Relaxed surfaces of VSbO5 (P2/c)

Miller indices refer to the conventional cell with roughly a = 12.2 Å, b = 4.7 Å, c = 5.4 Å, beta = 104.2°. A slab's termination, or an adsorbate's site, needn't be the most stable one. Unless it was free, the lattice is the bulk crystal's, which may come from another functional.

A (100) slab (40 O, 8 Sb and 8 V atoms), relaxed in r2SCAN+rVV10 with the first 32 atoms held:
56
Lattice="4.7172 0 0 0 5.396 0 0 0 37.1421" pbc="T T F"
O 2.75 1.269 12.31
O 1.968 3.967 12.31
O 0.325 2.302 13.418
O 4.392 5 13.418
V 3.584 1.54 14.102
V 1.133 4.238 14.102
O 2.06 0.124 14.459
O 2.657 2.822 14.459
O 4.154 1.056 15.718
O 0.563 3.754 15.718
O 2.06 1.989 16.977
O 2.657 4.687 16.977
V 3.584 0.572 17.333
V 1.133 3.27 17.333
O 4.392 2.508 18.017
O 0.325 5.206 18.017
O 2.75 0.844 19.125
O 1.968 3.542 19.125
Sb 3.562 2.52 19.941
Sb 1.155 5.218 19.941
O 0.42 1.514 20.39
O 4.297 4.212 20.39
O 2.71 2.259 21.64
O 2.007 4.957 21.64
O 4.297 0.305 22.891
O 0.42 3.003 22.891
Sb 3.562 1.998 23.339
Sb 1.155 4.696 23.339
O 1.968 0.976 24.155
O 2.75 3.674 24.155
O 4.392 2.009 25.263
O 0.325 4.707 25.263
O 2.056 1.077 7.191
O 2.661 3.775 7.191
Sb 1.298 2.671 8.044
Sb 3.42 5.369 8.044
O 4.369 1.678 8.179
O 0.348 4.376 8.179
O 2.016 2.562 9.815
O 2.702 5.26 9.815
O 0.402 0.612 11.009
O 4.315 3.31 11.009
Sb 1.154 2.291 11.494
Sb 3.563 4.989 11.494
V 1.126 1.241 25.949
V 3.591 3.939 25.949
O 2.065 2.514 26.332
O 2.652 5.212 26.332
O 0.535 0.755 27.548
O 4.182 3.453 27.548
V 1.399 0.284 29.041
V 3.318 2.982 29.041
O 2.823 1.283 29.082
O 1.894 3.981 29.082
O 0.49 0.627 30.27
O 4.227 3.325 30.27
